Relaxed point defects in ZnTiNb2O8 (C2/c)

Each is one defect in a periodic cell, named by the atoms that it adds and removes. Nearby atoms may have rearranged, and its site needn't be the most stable one. Unless it was free, the lattice is the bulk crystal's, which may come from another functional.

Ti in place of one O atom (Nb16O63Ti9Zn8, charge -1, atomic moments summing to 0.9 μB), loosely relaxed in r2SCAN:
96
Lattice="0.0789 0 -9.9653 9.3804 0 -4.893 0 -11.3836 0" pbc="T T T"
Zn 9.3 -3.394 -13.714
O 8.231 -10.581 -12.81
O 8.509 -7.561 -12.846
O 7.907 -4.899 -12.799
O 8.327 -2.034 -12.69
O 5.961 -9.022 -11.994
O 5.741 -3.485 -12.028
O 6.092 -0.512 -12.043
O 5.947 -6.291 -11.944
Nb 2.492 -10.304 -11.183
Nb 7.149 -10.249 -11.197
Zn 4.767 -1.804 -11.212
Ti 4.764 -7.557 -11.118
Nb 2.355 -4.699 -11.062
Nb 6.981 -4.513 -11.081
Ti 9.383 -1.869 -11.075
O 3.713 -9.129 -10.363
O 3.611 -6.295 -10.426
O 8.095 -6.203 -10.294
O 8.298 -3.398 -10.314
O 8.239 -0.656 -10.32
O 3.454 -0.591 -10.311
O 8.396 -9.221 -10.212
O 3.607 -3.535 -10.23
O 6.108 -10.777 -9.571
O 1.138 -2.088 -9.649
O 1.333 -10.713 -9.529
O 1.197 -7.963 -9.484
O 5.846 -7.83 -9.537
O 1.209 -5.094 -9.482
O 5.952 -4.998 -9.458
O 5.827 -2.249 -9.504
Ti 0.207 -9.432 -8.766
Zn 4.783 -9.566 -8.668
Nb 2.558 -6.695 -8.664
Nb 7.212 -6.744 -8.719
Ti 4.728 -3.8 -8.656
Nb 2.458 -1.066 -8.714
Nb 6.977 -1.018 -8.679
Ti 0.276 -5.761 -7.905
O 3.631 -5.048 -7.889
O 3.625 -2.277 -7.885
O 3.441 -10.843 -7.807
O 8.193 -10.706 -7.805
O 8.364 -7.949 -7.838
O 8.337 -2.102 -7.821
O 3.683 -7.969 -7.715
O 8.083 -5.107 -7.746
O 1.158 -9.323 -7.083
O 0.925 -3.86 -7.1
O 5.796 -3.543 -7.064
O 6.033 -0.615 -7.064
O 5.845 -9.176 -6.957
O 5.975 -6.426 -7.017
O 1.303 -0.806 -7.048
Nb 2.302 -4.997 -6.281
Ti 9.382 -1.875 -6.26
Nb 2.49 -10.408 -6.178
Nb 7.078 -10.334 -6.159
Ti 4.754 -7.596 -6.232
Zn 0.765 -7.535 -6.22
Nb 7.059 -4.682 -6.152
Zn 4.697 -1.929 -6.18
Zn 9.315 -7.538 -6.062
O 3.652 -9.215 -5.374
O 8.203 -3.385 -5.425
O 3.473 -6.493 -5.338
O 3.601 -3.604 -5.331
O 8.153 -0.685 -5.33
O 3.409 -0.642 -5.297
O 8.305 -9.213 -5.233
O 8.024 -6.244 -5.198
O 6.011 -10.78 -4.576
O 1.263 -10.746 -4.556
O 5.78 -7.92 -4.575
O 1.121 -2.204 -4.641
O 1.337 -5.198 -4.506
O 5.842 -5.062 -4.533
O 1.215 -8.028 -4.407
O 5.768 -2.251 -4.447
Ti 4.54 -3.832 -3.789
Ti 0.056 -9.539 -3.733
Zn 4.686 -9.538 -3.65
Zn 0.065 -3.887 -3.734
Nb 2.367 -1.091 -3.71
Nb 6.93 -0.996 -3.71
Nb 2.316 -6.706 -3.591
Nb 6.875 -6.729 -3.63
O 3.407 -4.98 -2.852
O 3.577 -2.248 -2.897
O 3.382 -10.807 -2.815
O 3.663 -7.837 -2.77
O 1.092 -9.271 -2.102
O 1.239 -0.661 -2.077
O 1.308 -6.337 -1.995
O 1.061 -3.446 -1.984

Ti in place of one Zn atom (Nb16O64Ti9Zn7, charge +1, atomic moments summing to 0.9 μB), loosely relaxed in r2SCAN:
96
Lattice="0.0789 0 -9.9653 9.3804 0 -4.893 0 -11.3836 0" pbc="T T T"
Nb 7.15 -6.772 -13.645
Ti 9.448 -3.803 -13.613
O 8.224 -10.705 -12.793
O 8.362 -7.942 -12.832
O 8.181 -5.035 -12.79
O 8.414 -2.172 -12.775
O 5.864 -3.549 -12.067
O 5.848 -9.113 -11.956
O 6.011 -6.355 -11.995
O 6.105 -0.602 -12.038
Nb 2.469 -10.304 -11.177
Nb 7.051 -10.303 -11.158
Ti 4.76 -7.51 -11.168
Zn 4.759 -1.837 -11.167
Nb 7.126 -4.62 -11.112
O 3.672 -9.113 -10.382
O 8.356 -3.436 -10.352
O 3.51 -6.356 -10.342
O 8.103 -6.284 -10.266
O 3.659 -3.549 -10.269
O 8.21 -0.692 -10.303
O 3.413 -0.601 -10.298
O 8.349 -9.246 -10.234
O 6.07 -10.801 -9.558
O 5.813 -7.818 -9.568
O 1.106 -2.174 -9.561
O 1.294 -10.705 -9.544
O 1.158 -7.943 -9.507
O 1.341 -5.035 -9.549
O 5.973 -4.998 -9.507
O 5.828 -2.263 -9.474
Ti 0.07 -9.552 -8.72
Zn 4.742 -9.55 -8.682
Nb 2.367 -6.771 -8.692
Nb 7.137 -6.768 -8.655
Ti 4.722 -3.852 -8.668
Nb 2.46 -1.065 -8.686
Nb 7.019 -1.074 -8.664
O 3.509 -5.018 -7.864
O 3.655 -2.26 -7.884
O 3.407 -10.809 -7.803
O 8.182 -10.709 -7.811
O 8.321 -7.962 -7.847
O 3.653 -7.845 -7.787
O 8.084 -5.107 -7.775
O 8.319 -2.157 -7.737
O 1.131 -9.25 -7.118
O 1.379 -6.285 -7.1
O 5.801 -3.551 -7.069
O 1.142 -3.463 -7.082
O 6.047 -0.589 -7.062
O 5.806 -9.122 -6.975
O 5.952 -6.37 -7.007
O 1.276 -0.694 -7.05
Nb 2.431 -10.31 -6.194
Nb 7.011 -10.31 -6.178
Zn 0.053 -7.544 -6.234
Ti 4.72 -7.526 -6.188
Nb 2.358 -4.641 -6.191
Nb 7.085 -4.643 -6.179
Ti 0.055 -1.831 -6.214
Zn 4.721 -1.834 -6.184
Ti 9.385 -1.831 -6.158
Zn 9.386 -7.544 -6.137
O 3.633 -9.121 -5.395
O 3.487 -6.371 -5.365
O 8.308 -9.251 -5.252
O 8.061 -6.286 -5.273
O 3.641 -3.552 -5.303
O 8.3 -3.464 -5.288
O 8.165 -0.695 -5.32
O 3.393 -0.589 -5.308
O 6.033 -10.81 -4.569
O 1.258 -10.709 -4.561
O 5.788 -7.844 -4.587
O 1.357 -5.107 -4.598
O 1.122 -2.156 -4.634
O 1.12 -7.962 -4.524
O 5.932 -5.019 -4.506
O 5.786 -2.261 -4.487
Ti 0.031 -9.561 -3.739
Zn 4.697 -9.55 -3.691
Nb 2.305 -6.768 -3.716
Ti 4.721 -3.853 -3.7
Zn 0.031 -3.846 -3.738
Nb 2.422 -1.074 -3.706
Nb 6.978 -1.064 -3.685
O 3.469 -4.999 -2.865
O 3.615 -2.263 -2.898
O 3.369 -10.801 -2.814
O 3.628 -7.818 -2.804
O 1.091 -9.245 -2.136
O 1.339 -6.284 -2.106
O 1.231 -0.692 -2.067
O 1.087 -3.435 -2.018
Nb 2.317 -4.62 -1.257

Nb in place of one O atom (Nb17O63Ti8Zn8, charge +1), loosely relaxed in r2SCAN:
96
Lattice="0.0789 0 -9.9653 9.3804 0 -4.893 0 -11.3836 0" pbc="T T T"
Ti 9.4 -9.156 -13.571
Zn 9.446 -3.906 -13.617
O 8.371 -1.985 -12.788
O 8.205 -10.611 -12.74
O 8.244 -7.851 -12.709
O 8.083 -5.075 -12.723
O 5.854 -3.528 -12.069
O 5.925 -6.341 -11.963
O 6.004 -0.573 -11.989
O 5.816 -9.124 -11.945
Ti 4.737 -7.545 -11.175
Zn 4.798 -1.962 -11.179
Nb 7.046 -10.27 -11.108
Nb 7.116 -4.621 -11.107
Ti 9.418 -1.868 -11.082
O 3.623 -9.144 -10.363
O 3.571 -0.574 -10.436
O 3.53 -6.375 -10.339
O 8.314 -3.401 -10.337
O 8.187 -0.667 -10.319
O 8.354 -9.2 -10.219
O 8.09 -6.253 -10.233
O 3.668 -3.534 -10.234
O 1.188 -7.932 -9.593
O 5.817 -7.844 -9.574
O 1.4 -5.121 -9.598
O 1.242 -2.14 -9.593
O 6.089 -10.782 -9.512
O 5.966 -5.022 -9.479
O 5.803 -2.273 -9.42
Nb 0.206 -0.437 -8.867
Nb 2.804 -1.084 -8.807
Zn 4.759 -9.505 -8.704
Nb 2.398 -6.761 -8.687
Nb 7.048 -1.095 -8.665
Nb 7.106 -6.775 -8.643
Ti 4.743 -3.884 -8.608
O 3.464 -10.819 -7.86
O 8.196 -10.714 -7.808
O 8.312 -7.965 -7.845
O 3.681 -7.853 -7.798
O 3.51 -5.094 -7.849
O 8.109 -5.128 -7.752
O 8.346 -2.162 -7.788
O 3.633 -2.46 -7.739
O 1.197 -9.229 -7.16
O 1.368 -6.287 -7.118
O 5.839 -3.592 -7.055
O 1.325 -0.76 -7.099
O 5.824 -9.108 -6.971
O 5.955 -6.38 -7.006
O 1.059 -3.464 -7.031
O 6.068 -0.602 -7.049
Nb 2.453 -10.331 -6.214
Nb 7.013 -10.314 -6.23
Zn 0.05 -7.464 -6.165
Ti 4.718 -7.505 -6.184
Zn 9.388 -7.496 -6.196
Nb 2.329 -4.594 -6.247
Zn 4.741 -1.874 -6.197
Nb 7.164 -4.634 -6.148
O 3.633 -9.129 -5.437
O 3.49 -6.373 -5.368
O 3.41 -0.593 -5.366
O 8.312 -9.31 -5.256
O 3.619 -3.589 -5.263
O 8.365 -3.456 -5.349
O 8.123 -0.779 -5.322
O 8.06 -6.306 -5.246
O 6 -10.796 -4.573
O 1.255 -10.697 -4.631
O 5.753 -7.839 -4.574
O 1.353 -5.11 -4.646
O 1.131 -2.152 -4.649
O 1.123 -7.961 -4.518
O 5.931 -5.024 -4.517
O 5.752 -2.327 -4.523
Ti 0.048 -9.556 -3.753
Zn 4.673 -9.497 -3.697
Nb 2.314 -6.747 -3.732
Nb 6.991 -6.694 -3.658
Zn 0.039 -3.866 -3.748
Ti 4.673 -3.897 -3.698
Nb 2.457 -1.08 -3.735
Nb 6.734 -1.023 -3.656
O 3.371 -10.798 -2.89
O 3.476 -5.034 -2.855
O 3.623 -2.294 -2.924
O 3.597 -7.839 -2.811
O 1.258 -0.676 -2.181
O 1.055 -9.254 -2.133
O 1.337 -6.261 -2.135
O 1.143 -3.445 -2.068
Nb 2.375 -10.328 -1.259
Ti 0.113 -1.875 -1.308
Nb 2.315 -4.63 -1.21

Nb in place of one O atom (Nb17O63Ti8Zn8, charge +3), loosely relaxed in r2SCAN:
96
Lattice="0.0789 0 -9.9653 9.3804 0 -4.893 0 -11.3836 0" pbc="T T T"
Zn 9.408 -3.766 -13.769
Ti 9.439 -9.614 -13.704
O 8.276 -8.044 -12.881
O 8.232 -10.725 -12.804
O 8.227 -5.142 -12.671
O 8.39 -2.188 -12.743
O 6.114 -0.546 -12.056
O 5.828 -9.096 -11.975
O 6.008 -6.325 -11.971
O 5.827 -3.414 -12.038
Nb 2.471 -10.328 -11.198
Nb 7.06 -10.282 -11.195
Ti 4.747 -7.596 -11.155
Nb 6.86 -4.645 -11.155
Zn 4.76 -1.709 -11.194
Ti 9.416 -1.843 -11.13
O 3.664 -9.111 -10.357
O 3.492 -6.409 -10.39
O 8.373 -3.63 -10.426
O 3.665 -3.546 -10.275
O 8.202 -0.711 -10.331
O 8.391 -9.268 -10.247
O 8.175 -6.346 -10.216
O 3.446 -0.595 -10.244
O 1.307 -10.766 -9.564
O 6.086 -10.781 -9.59
O 5.825 -7.799 -9.574
O 1.373 -5.117 -9.573
O 1.128 -2.128 -9.615
O 1.089 -7.968 -9.489
O 5.957 -5.032 -9.498
O 5.834 -2.248 -9.478
Nb 2.375 -6.81 -8.789
Ti 4.797 -3.721 -8.761
Zn 4.713 -9.618 -8.689
Nb 2.453 -1.117 -8.685
Nb 7.054 -1.001 -8.668
Nb 7.14 -6.787 -8.612
Zn 9.363 -3.763 -8.522
O 3.65 -5.158 -8.066
O 3.434 -10.897 -7.788
O 8.173 -10.706 -7.829
O 8.337 -7.98 -7.832
O 8.044 -5.099 -7.765
O 3.504 -2.486 -7.76
O 8.321 -2.117 -7.774
O 3.537 -7.855 -7.74
O 1.15 -9.379 -7.193
O 1.285 -0.761 -7.056
O 6.031 -0.572 -7.088
O 5.756 -9.11 -7.022
O 5.946 -6.399 -6.992
O 1.16 -3.588 -7.032
O 5.714 -3.588 -7.043
Nb 2.883 -4.443 -6.504
Zn 0.191 -7.876 -6.358
Nb 0.318 -5.26 -6.262
Nb 2.462 -10.352 -6.182
Nb 6.969 -10.288 -6.186
Ti 4.703 -7.542 -6.203
Ti 9.378 -1.778 -6.157
Nb 7.06 -4.633 -6.146
Zn 4.78 -1.773 -6.143
O 3.479 -6.238 -5.462
O 3.602 -9.093 -5.391
O 8.253 -3.388 -5.427
O 8.303 -9.252 -5.308
O 8.052 -6.271 -5.254
O 3.4 -0.582 -5.296
O 8.158 -0.649 -5.334
O 3.638 -3.333 -5.139
O 6.021 -10.788 -4.591
O 1.27 -10.707 -4.565
O 5.748 -7.838 -4.604
O 1.327 -5.007 -4.639
O 1.068 -2.165 -4.633
O 1.167 -7.934 -4.504
O 5.937 -4.982 -4.462
O 5.823 -2.239 -4.457
Ti 0.052 -9.554 -3.723
Zn 4.675 -9.578 -3.708
Nb 7.059 -6.803 -3.695
Nb 2.367 -6.719 -3.741
Ti 4.673 -3.803 -3.686
Nb 2.399 -1.112 -3.721
Nb 7.027 -1.06 -3.676
O 3.471 -4.982 -2.86
O 3.377 -10.821 -2.807
O 3.634 -7.799 -2.831
O 3.602 -2.227 -2.83
O 1.332 -6.253 -2.169
O 1.105 -9.245 -2.119
O 1.239 -0.667 -2.088
O 1.093 -3.4 -1.994
Zn 0.021 -7.511 -1.26
Nb 2.274 -4.621 -1.23

Nb in place of one O atom (Nb17O63Ti8Zn8, charge +5), loosely relaxed in r2SCAN:
96
Lattice="0.0789 0 -9.9653 9.3804 0 -4.893 0 -11.3836 0" pbc="T T T"
O 8.247 -10.606 -12.78
O 8.004 -4.781 -12.801
O 8.399 -2.099 -12.76
O 8.743 -7.169 -12.526
O 6.099 -0.555 -12.083
O 5.963 -9.036 -12.01
O 5.739 -3.382 -12.042
O 6.041 -6.245 -11.907
Nb 9.309 -5.477 -11.442
Nb 7.041 -10.382 -11.174
Nb 2.58 -10.347 -11.226
Ti 4.868 -7.621 -11.21
Zn 4.734 -1.731 -11.212
Ti 9.391 -1.857 -11.147
Nb 6.735 -4.535 -11
O 3.548 -6.409 -10.457
O 3.73 -9.105 -10.376
O 8.403 -3.684 -10.439
O 3.633 -3.587 -10.276
O 8.177 -0.766 -10.317
O 3.463 -0.595 -10.264
O 8.304 -9.402 -10.109
O 8.175 -6.358 -10.093
O 1.156 -2.125 -9.677
O 6.04 -10.864 -9.572
O 1.335 -10.794 -9.593
O 5.843 -7.828 -9.566
O 1.386 -5.167 -9.61
O 1.158 -7.985 -9.474
O 5.858 -2.383 -9.523
O 5.851 -5.09 -9.393
Nb 2.509 -6.794 -8.919
Zn 0.078 -3.678 -8.932
Ti 0.199 -9.655 -8.827
Zn 4.749 -9.608 -8.667
Ti 4.677 -3.763 -8.701
Nb 2.438 -1.117 -8.693
Nb 6.984 -1.074 -8.651
Zn 9.4 -3.854 -8.622
Nb 7.107 -6.845 -8.514
O 3.476 -5.119 -7.927
O 3.43 -10.869 -7.803
O 8.186 -10.769 -7.768
O 8.328 -8.043 -7.767
O 3.59 -7.804 -7.752
O 8.04 -5.11 -7.766
O 3.497 -2.438 -7.774
O 8.331 -2.139 -7.807
O 1.179 -9.345 -7.187
O 1.042 -3.744 -7.095
O 5.724 -3.544 -7.067
O 1.283 -0.768 -7.07
O 6.035 -0.568 -7.07
O 5.794 -9.087 -6.991
O 5.953 -6.384 -6.944
Nb 2.642 -4.534 -6.302
Nb 2.506 -10.367 -6.181
Nb 7.038 -10.248 -6.161
Ti 4.717 -7.562 -6.162
Nb 7.066 -4.571 -6.197
Zn 4.768 -1.774 -6.16
Ti 9.366 -1.759 -6.224
Zn 0.066 -8.186 -6.118
O 3.456 -6.289 -5.452
O 8.259 -3.345 -5.456
O 3.652 -9.1 -5.386
O 3.404 -0.585 -5.314
O 8.188 -0.61 -5.336
O 8.275 -9.153 -5.163
O 8.107 -6.207 -5.243
O 3.664 -3.384 -5.222
O 1.266 -5.153 -4.895
O 1.115 -2.236 -4.693
O 6.044 -10.779 -4.603
O 1.274 -10.733 -4.574
O 1.149 -8 -4.511
O 5.817 -7.759 -4.539
O 5.939 -5.011 -4.481
O 5.828 -2.262 -4.478
Nb 2.364 -1.127 -3.757
Zn 4.738 -9.561 -3.71
Nb 2.347 -6.771 -3.748
Nb 7.075 -6.6 -3.72
Ti 4.668 -3.804 -3.678
Nb 7.016 -1.048 -3.727
Ti 0.077 -9.647 -3.613
O 3.41 -4.98 -2.935
O 3.581 -2.246 -2.889
O 3.429 -10.813 -2.837
O 3.656 -7.806 -2.843
O 1.313 -6.258 -2.202
O 1.126 -9.261 -2.074
O 1.073 -3.405 -2.067
O 1.259 -0.654 -2.127
Nb 2.244 -4.607 -1.283
Zn 0.048 -7.523 -1.228

Nb in place of one O atom (Nb17O63Ti8Zn8, charge +7), loosely relaxed in r2SCAN:
96
Lattice="0.0789 0 -9.9653 9.3804 0 -4.893 0 -11.3836 0" pbc="T T T"
Ti 9.307 -9.728 -13.669
Nb 7.264 -6.666 -13.705
O 8.527 -7.958 -13.04
O 8.2 -10.801 -12.804
O 8.146 -5.112 -12.768
O 8.335 -2.173 -12.735
O 5.807 -3.578 -12.095
O 6.053 -0.61 -12.105
O 5.89 -9.14 -11.978
O 6.084 -6.422 -12.029
Ti 4.898 -7.616 -11.26
Zn 8.484 -7.705 -11.157
Nb 7.13 -4.573 -11.156
Zn 4.742 -1.801 -11.239
Nb 6.939 -10.469 -11.123
Ti 9.374 -1.872 -11.138
O 3.649 -6.288 -10.521
O 3.612 -9.026 -10.393
O 3.44 -0.535 -10.39
O 8.337 -9.367 -10.28
O 3.64 -3.503 -10.279
O 8.342 -3.396 -10.348
O 8.179 -0.693 -10.302
O 8.084 -6.167 -10.217
O 1.446 -5.109 -9.661
O 1.142 -2.155 -9.654
O 1.329 -10.632 -9.599
O 5.797 -7.781 -9.591
O 5.863 -2.189 -9.565
O 6.003 -10.793 -9.531
O 5.957 -4.939 -9.527
Nb 2.848 -6.195 -8.835
Ti 4.91 -3.601 -8.755
Nb 2.49 -1.07 -8.833
Ti 9.386 -9.611 -8.657
Zn 4.67 -9.518 -8.714
Zn 0.106 -3.849 -8.736
Zn 9.352 -3.849 -8.655
Nb 7.069 -6.695 -8.626
Nb 7.079 -1.041 -8.613
O 8.28 -7.969 -8.001
O 3.674 -2.203 -7.931
O 3.438 -10.827 -7.849
O 8.171 -10.719 -7.825
O 3.503 -7.764 -7.831
O 8.064 -5.085 -7.761
O 3.638 -4.876 -7.806
O 8.317 -2.145 -7.732
O 1.405 -6.281 -7.266
O 1.143 -9.332 -7.189
O 5.858 -3.452 -7.117
O 1.286 -0.722 -7.121
O 5.756 -9.071 -7.015
O 5.917 -6.315 -7.011
O 1.135 -3.441 -7.043
O 6.045 -0.535 -7.049
Nb 2.018 -7.877 -6.394
Zn 9.242 -7.57 -6.31
Nb 2.516 -10.834 -6.183
Nb 6.955 -10.302 -6.174
Nb 7.122 -4.547 -6.173
Zn 4.769 -1.895 -6.222
Ti 4.927 -7.559 -6.119
Nb 2.292 -4.546 -6.107
Ti 9.35 -1.809 -6.107
O 3.44 -9.124 -5.602
O 3.367 -6.502 -5.443
O 8.107 -6.259 -5.353
O 8.374 -9.208 -5.325
O 3.654 -3.546 -5.308
O 8.313 -3.391 -5.336
O 8.145 -0.617 -5.313
O 3.5 -0.713 -5.212
O 1.12 -7.854 -4.657
O 1.14 -2.132 -4.679
O 6.011 -10.766 -4.589
O 1.254 -10.725 -4.589
O 5.811 -7.862 -4.575
O 1.328 -5.101 -4.594
O 5.943 -5.053 -4.566
O 5.788 -2.324 -4.506
Zn 4.668 -9.582 -3.711
Ti 4.763 -3.845 -3.742
Nb 6.997 -1.12 -3.724
Nb 2.318 -1.154 -3.557
Nb 2.327 -6.71 -3.522
O 3.333 -10.812 -2.875
O 3.642 -7.888 -2.883
O 3.422 -5.056 -2.949
O 3.563 -2.369 -2.872
O 1.091 -9.118 -2.206
O 1.075 -3.334 -2.125
O 1.188 -0.621 -2.051
O 1.291 -6.264 -2.028
Nb 2.329 -4.454 -1.363
Nb 2.39 -10.232 -1.282

Nb in place of one O atom (Nb17O63Ti8Zn8, charge -1), loosely relaxed in r2SCAN:
96
Lattice="0.0789 0 -9.9653 9.3804 0 -4.893 0 -11.3836 0" pbc="T T T"
Ti 9.417 -9.32 -13.613
Nb 7.102 -6.728 -13.609
O 8.28 -7.912 -12.754
O 8.2 -10.673 -12.749
O 8.102 -5.1 -12.714
O 8.291 -2.117 -12.734
O 5.845 -3.546 -12.058
O 5.823 -9.11 -11.959
O 5.945 -6.353 -11.965
O 6.019 -0.56 -12.04
Ti 4.74 -7.558 -11.182
Zn 4.802 -1.899 -11.188
Ti 9.417 -1.864 -11.162
Nb 7.031 -10.302 -11.132
Nb 7.127 -4.613 -11.103
O 3.638 -9.144 -10.377
O 3.553 -0.557 -10.381
O 3.525 -6.388 -10.35
O 3.697 -3.565 -10.266
O 8.324 -3.427 -10.303
O 8.187 -0.668 -10.32
O 8.35 -9.218 -10.24
O 8.099 -6.268 -10.241
O 1.208 -8.004 -9.584
O 5.817 -7.832 -9.572
O 1.396 -5.153 -9.616
O 1.314 -2.253 -9.593
O 6.074 -10.783 -9.54
O 5.976 -5.02 -9.477
O 5.808 -2.272 -9.44
Nb 0.175 -0.591 -8.823
Zn 4.767 -9.507 -8.709
Ti 9.408 -9.545 -8.651
Nb 2.379 -6.784 -8.707
Zn 0.085 -3.944 -8.72
Nb 7.07 -1.098 -8.673
Nb 2.745 -1.033 -8.743
Nb 7.103 -6.755 -8.646
Ti 4.734 -3.857 -8.625
O 8.315 -7.944 -7.86
O 3.509 -5.083 -7.867
O 3.502 -10.773 -7.808
O 8.169 -10.687 -7.843
O 3.675 -7.832 -7.8
O 8.322 -2.148 -7.754
O 8.112 -5.114 -7.74
O 3.647 -2.441 -7.749
O 1.192 -9.206 -7.131
O 1.364 -6.285 -7.133
O 5.838 -3.595 -7.066
O 6.04 -0.578 -7.086
O 5.804 -9.074 -6.989
O 5.96 -6.364 -6.996
O 1.084 -3.458 -7.033
O 1.383 -0.657 -7.011
Nb 2.44 -10.314 -6.196
Nb 7 -10.299 -6.224
Zn 0.052 -7.509 -6.206
Ti 4.723 -7.516 -6.184
Zn 9.369 -7.513 -6.169
Nb 2.349 -4.604 -6.249
Zn 4.727 -1.819 -6.193
Nb 7.146 -4.625 -6.141
O 3.635 -9.095 -5.412
O 3.484 -6.364 -5.379
O 8.099 -0.592 -5.403
O 8.268 -9.217 -5.293
O 3.626 -3.59 -5.272
O 8.344 -3.431 -5.322
O 3.423 -0.566 -5.307
O 8.071 -6.282 -5.238
O 1.354 -5.109 -4.652
O 5.964 -10.764 -4.597
O 1.262 -10.685 -4.585
O 5.759 -7.816 -4.575
O 5.778 -2.339 -4.56
O 1.139 -2.154 -4.636
O 1.116 -7.951 -4.526
O 5.935 -5.023 -4.509
Zn 4.659 -9.523 -3.689
Nb 2.308 -6.745 -3.738
Ti 4.689 -3.876 -3.695
Zn 0.048 -3.83 -3.746
Nb 2.416 -1.092 -3.714
Nb 6.807 -1.025 -3.724
O 3.473 -5.031 -2.869
O 3.635 -2.291 -2.921
O 3.361 -10.795 -2.848
O 3.599 -7.83 -2.821
O 1.045 -9.252 -2.131
O 1.332 -6.275 -2.136
O 1.134 -3.46 -2.082
O 1.265 -0.677 -2.131
Nb 2.352 -10.336 -1.239
Nb 2.318 -4.624 -1.224
Ti 0.104 -1.887 -1.206

Nb in place of one O atom (Nb17O63Ti8Zn8, charge -3), loosely relaxed in r2SCAN:
96
Lattice="0.0789 0 -9.9653 9.3804 0 -4.893 0 -11.3836 0" pbc="T T T"
Zn 9.264 -3.515 -13.738
O 8.489 -7.65 -12.899
O 7.832 -4.847 -12.912
O 8.201 -10.61 -12.828
O 8.331 -2.058 -12.732
O 5.947 -9.043 -11.98
O 5.949 -6.288 -11.991
O 5.737 -3.424 -12.042
O 6.057 -0.516 -12.033
Nb 2.48 -10.273 -11.151
Nb 7.162 -10.246 -11.198
Zn 4.728 -1.807 -11.192
Ti 4.718 -7.492 -11.143
Nb 6.968 -4.494 -11.141
Nb 2.249 -4.709 -10.979
O 3.744 -9.128 -10.381
O 8.218 -6.164 -10.434
O 8.231 -0.679 -10.351
O 3.554 -6.305 -10.341
O 3.602 -3.516 -10.275
O 8.234 -3.374 -10.295
O 3.431 -0.584 -10.321
O 8.409 -9.219 -10.218
O 6.116 -10.77 -9.572
O 5.903 -7.794 -9.589
O 1.113 -2.146 -9.631
O 1.324 -10.744 -9.523
O 1.221 -8.035 -9.491
O 5.955 -5.014 -9.53
O 5.813 -2.227 -9.504
O 1.146 -5.121 -9.371
Ti 0.181 -9.416 -8.786
Nb 7.265 -6.703 -8.821
Nb 7.05 -1.026 -8.769
Zn 4.817 -9.557 -8.703
Ti 4.706 -3.795 -8.718
Nb 2.441 -1.101 -8.731
Nb 2.491 -6.689 -8.528
O 8.357 -7.906 -7.878
O 3.58 -4.976 -7.937
O 3.633 -2.268 -7.888
O 3.486 -10.879 -7.834
O 8.205 -10.697 -7.815
O 3.696 -8.072 -7.844
O 8.064 -5.082 -7.806
O 8.353 -2.106 -7.806
Nb 0.251 -5.772 -7.417
O 1.154 -9.452 -7.089
O 5.964 -6.411 -7.106
O 5.785 -3.536 -7.097
O 6.073 -0.611 -7.092
O 5.843 -9.137 -6.967
O 0.935 -3.733 -6.951
O 1.346 -0.816 -7.047
Ti 4.692 -7.537 -6.315
Nb 2.544 -10.504 -6.211
Nb 7.018 -10.353 -6.2
Zn 1.239 -7.74 -6.197
Nb 2.413 -5.111 -6.222
Nb 7.016 -4.688 -6.192
Ti 0.104 -2.038 -6.249
Zn 4.746 -1.935 -6.201
Ti 9.334 -1.839 -6.211
Zn 9.324 -7.576 -6.065
O 8.18 -3.395 -5.468
O 3.605 -9.179 -5.43
O 8.297 -9.26 -5.259
O 7.995 -6.272 -5.284
O 3.599 -3.539 -5.282
O 3.445 -0.658 -5.279
O 8.152 -0.693 -5.317
O 3.583 -6.466 -5.146
O 5.985 -10.769 -4.588
O 1.276 -10.738 -4.558
O 5.762 -7.884 -4.598
O 5.812 -5.031 -4.594
O 1.112 -2.161 -4.597
O 1.315 -5.123 -4.422
O 5.77 -2.231 -4.445
O 1.245 -8.037 -4.307
Ti 0.068 -9.538 -3.753
Ti 4.521 -3.809 -3.771
Zn 4.661 -9.46 -3.663
Nb 6.913 -6.732 -3.693
Zn 0.039 -3.822 -3.717
Nb 2.356 -1.053 -3.678
Nb 6.918 -0.982 -3.668
Nb 2.299 -6.595 -3.584
O 3.562 -2.223 -2.88
O 3.359 -10.768 -2.809
O 3.39 -4.937 -2.766
O 3.638 -7.83 -2.723
O 1.053 -9.289 -2.072
O 1.222 -0.675 -2.052
O 1.299 -6.326 -1.913
O 1.048 -3.471 -1.939
